Relaxed structures: P21/c MoO2(010) on R-3c Al2O3(0001)

3 cells of MoO2(010) on 4 of Al2O3(0001), with [10-1] along [1-210]; the film is strained by −0.6% and −2.8% in the plane and +2.1% along its normal. The learned potential PET-MAD placed the film on the substrate, for up to three pairs of terminations. DFT then relaxed up to 6 Å on each side of the interface, with the rest of the substrate held and the rest of the film rigid, and the same atoms of each slab alone.

The strained slab of P21/c MoO2(010) alone (30 Mo and 60 O atoms), relaxed in r2SCAN+rVV10:
90
Lattice="9.4981 0 0 -4.7491 8.2256 0 0 0 25.92" pbc="T T F"
O 0.05 2.692 6.8
O 4.783 2.739 6.791
O 4.799 5.433 6.8
O 0.034 5.481 6.791
O -4.715 8.223 6.791
O 0.05 8.175 6.8
Mo -0.282 1.333 8.129
Mo 4.364 1.344 8.06
Mo -0.385 4.086 8.06
Mo 4.468 4.075 8.129
Mo -0.282 6.817 8.129
Mo 4.364 6.828 8.06
O 7.895 2.66 8.738
O 3.146 5.402 8.738
O -1.603 8.144 8.738
O 7.892 0.014 8.781
O 3.143 2.756 8.781
O -1.606 5.498 8.781
O 5.565 1.342 9.449
O 0.816 4.084 9.449
O -3.933 6.825 9.449
O 0.991 1.332 9.51
O 5.74 4.073 9.51
O 0.991 6.815 9.51
Mo 6.761 0.113 10.512
Mo 6.833 2.539 10.47
Mo 2.012 2.855 10.512
Mo 2.084 5.281 10.47
Mo -2.737 5.597 10.512
Mo -2.665 8.023 10.47
O 3.093 1.361 11.374
O -1.656 4.103 11.374
O 3.093 6.845 11.374
O 7.993 1.292 11.486
O 3.244 4.034 11.486
O -1.505 6.776 11.486
O 5.603 2.672 11.911
O 0.854 5.414 11.911
O -3.895 8.156 11.911
O 5.46 0.003 11.985
O 0.711 2.745 11.985
O 5.46 5.487 11.985
Mo 4.376 1.482 12.916
Mo -0.373 4.224 12.916
Mo 4.376 6.966 12.916
Mo -0.235 1.191 12.986
Mo 4.514 3.933 12.986
Mo -0.235 6.675 12.986
O -1.278 2.674 13.954
O 3.333 2.737 14.042
O 3.471 5.416 13.954
O -1.417 5.479 14.042
O -1.278 8.158 13.954
O 3.332 8.221 14.042
O 5.69 1.379 14.375
O 0.941 4.121 14.375
O -3.808 6.863 14.375
O 1.084 1.299 14.487
O 5.833 4.041 14.487
O 1.084 6.783 14.487
Mo 6.78 0.113 15.441
Mo 6.889 2.565 15.382
Mo 2.031 2.855 15.441
Mo 2.14 5.307 15.382
Mo -2.718 5.597 15.441
Mo -2.609 8.049 15.382
O 7.955 1.298 16.537
O 3.073 1.38 16.469
O 3.206 4.04 16.537
O -1.676 4.122 16.469
O -1.543 6.782 16.537
O 3.073 6.864 16.469
O 0.783 2.731 17.038
O 5.635 2.662 16.955
O 0.886 5.403 16.955
O 5.533 5.472 17.038
O -3.863 8.145 16.955
O 0.783 8.214 17.038
Mo 4.364 1.406 17.823
Mo -0.385 4.148 17.823
Mo 4.364 6.89 17.823
Mo -0.288 1.217 17.905
Mo 4.461 3.959 17.905
Mo -0.288 6.701 17.905
O -0.865 2.704 18.983
O 3.884 5.446 18.983
O -0.865 8.188 18.983
O 4.338 2.647 19.27
O -0.411 5.389 19.27
O 4.338 8.131 19.27
